Relaxed surfaces of Rb2NiO2 (I4/mmm)

Miller indices refer to the conventional cell with roughly a = 4.1 Å, c = 13.1 Å. A slab's termination, or an adsorbate's site, needn't be the most stable one. Unless it was free, the lattice is the bulk crystal's, which may come from another functional.

A (110) slab (8 Ni, 16 O and 16 Rb atoms), relaxed in r2SCAN:
40
Lattice="7.1742 0 0 -2.3702 10.713 0 0 0 24.7059" pbc="T T F"
Rb 5.296 0.837 7.954
O 2.732 1.987 8.037
Ni 1.196 2.677 7.976
O -0.341 3.365 8.033
Rb 4.268 4.515 7.958
Rb 0.524 6.194 7.954
O 5.134 7.344 8.037
Ni 3.598 8.033 7.976
O 2.061 8.721 8.033
Rb -0.504 9.872 7.958
O 5.632 0.682 10.839
O 3.935 4.66 10.843
Ni 2.397 5.349 10.843
O 0.86 6.039 10.839
O -0.837 10.016 10.843
Ni 4.799 10.706 10.843
Rb 3.004 1.861 10.911
Rb -0.61 3.481 10.908
Rb 5.406 7.217 10.911
Rb 1.792 8.837 10.908
Rb 5.364 0.799 13.795
Rb 4.205 4.535 13.798
Rb 0.592 6.155 13.795
Rb -0.567 9.892 13.798
O 2.735 1.978 13.867
Ni 1.198 2.667 13.863
O -0.34 3.356 13.863
O 5.137 7.334 13.867
Ni 3.6 8.024 13.863
O 2.062 8.713 13.863
O 5.635 0.672 16.669
Rb -0.673 3.501 16.748
O 3.937 4.652 16.673
Ni 2.399 5.34 16.73
O 0.863 6.029 16.669
Rb 1.729 8.858 16.748
O -0.836 10.008 16.673
Ni 4.801 10.696 16.73
Rb 3.071 1.823 16.752
Rb 5.473 7.179 16.752

A (001) slab (4 Ni, 8 O and 8 Rb atoms), relaxed in r2SCAN:
20
Lattice="4.1538 0 0 0 8.2963 0 0 0 26.4351" pbc="T T F"
Rb 0 4.147 7.944
Rb 0 8.295 7.944
O 2.077 2.073 8.26
O 2.077 6.222 8.26
Ni 2.077 2.073 9.941
Ni 2.077 6.221 9.941
O 2.077 2.072 11.626
O 2.077 6.221 11.626
Rb 0 4.147 11.945
Rb 0 8.295 11.945
Rb 2.077 2.074 14.49
Rb 2.077 6.222 14.49
O 0 0.001 14.809
O 0 4.149 14.809
Ni 0 0 16.494
Ni 0 4.148 16.494
O 0 -0.001 18.175
O 0 4.148 18.175
Rb 2.077 2.074 18.491
Rb 2.077 6.222 18.491

A (211) slab (6 Ni, 12 O and 12 Rb atoms), relaxed in r2SCAN:
30
Lattice="7.1742 0 0 -3.5727 8.5506 0 0 0 26.3721" pbc="T T F"
Rb -1.785 8.505 7.972
O 0.704 7.433 8.51
Ni 2.297 6.916 8.634
O 3.881 6.384 8.911
Rb -0.727 5.234 9.33
Rb 3.114 3.776 9.872
O 1.584 1.365 10.416
Ni 0.03 2.026 10.371
O 5.67 2.706 10.403
Rb 4.204 0.26 11.011
Rb -2.965 7.298 11.635
O -0.346 6.155 12.067
Ni 1.203 5.526 12.28
O 2.747 4.88 12.491
Rb 5.362 3.794 13.022
Rb 1.803 2.229 13.363
O 4.419 1.143 13.896
Ni 5.963 0.498 14.107
O -3.236 8.418 14.32
Rb -0.616 7.276 14.751
Rb 2.962 5.763 15.375
O 1.495 3.316 15.983
Ni -0.039 3.997 16.015
O -1.593 4.658 15.97
Rb 4.051 2.248 16.514
Rb 0.719 0.789 17.056
O -0.288 8.189 17.476
Ni 1.296 7.657 17.754
O 2.889 7.14 17.877
Rb -1.796 6.068 18.414
